Relaxed structures: Im-3m V(110) on P-4m2 AlInAs2(100) [zincblende (110)]

4 cells of V(110) on 1 of AlInAs2(100), with [1-10] along [010]; the film is strained by −1.0% and −1.7% in the plane and +2.0% along its normal. The learned potential PET-MAD placed the film on the substrate, for up to three pairs of terminations. DFT then relaxed up to 6 Å on each side of the interface, with the rest of the substrate held and the rest of the film rigid, and the same atoms of each slab alone.

The strained slab of Im-3m V(110) alone (V24), relaxed in r2SCAN+rVV10:
24
Lattice="4.1398 0 0 0 5.8982 0 0 0 24" pbc="T T F"
V 2.056 1.46 6.743
V 4.125 2.934 6.743
V 2.056 4.409 6.743
V 4.125 5.884 6.743
V 4.125 1.46 8.774
V 2.055 2.935 8.774
V 4.125 4.409 8.774
V 2.055 5.884 8.774
V 2.055 1.461 10.893
V 4.125 2.935 10.893
V 2.055 4.41 10.893
V 4.125 5.884 10.893
V 4.126 1.46 13.063
V 2.056 2.934 13.063
V 4.126 4.409 13.063
V 2.056 5.883 13.063
V 2.058 1.455 15.227
V 4.128 2.93 15.227
V 2.058 4.404 15.227
V 4.128 5.879 15.227
V 4.129 1.454 17.237
V 2.059 2.929 17.237
V 4.129 4.403 17.237
V 2.059 5.878 17.237

The interface (Al6As12In6V24), relaxed in r2SCAN+rVV10:
48
Lattice="4.1398 0 0 0 5.8982 0 0 0 50.4" pbc="T T F"
As 4.136 1.471 7.277
Al 2.066 2.555 8.02
In 0.002 0.035 9.509
As 2.07 4.321 9.688
As 0 1.577 11.675
Al 2.07 2.933 11.73
In 0 0 13.773
As 2.07 4.297 13.773
As 0 1.601 15.843
Al 2.07 2.949 15.843
In 0 0 17.913
As 2.07 4.297 17.913
As 0 1.601 19.982
Al 2.07 2.949 19.982
In 0 0 22.052
As 2.07 4.297 22.052
As 0 1.601 24.122
Al 2.07 2.949 24.122
As 2.07 4.304 26.196
In 0 5.881 26.165
As 4.139 1.635 28.179
Al 2.069 2.984 28.286
In 0 0.468 30.462
As 2.067 4.01 30.544
V 4.137 4.032 32.353
V 2.067 2.498 32.503
V 2.068 5.598 32.502
V 4.137 1.125 32.952
V 2.067 4.105 34.616
V 2.067 1.159 34.742
V 4.136 2.69 34.724
V 4.137 5.533 34.72
V 2.067 2.665 36.847
V 4.137 4.135 36.834
V 4.137 1.183 36.862
V 2.067 5.607 36.863
V 2.067 1.188 39.003
V 4.137 2.662 39.003
V 2.067 4.137 39.003
V 4.137 5.611 39.003
V 4.139 1.183 41.167
V 2.069 2.658 41.167
V 4.139 4.133 41.167
V 2.069 5.607 41.167
V 2.071 1.182 43.177
V 0.001 2.657 43.177
V 2.071 4.131 43.177
V 0.001 5.606 43.177
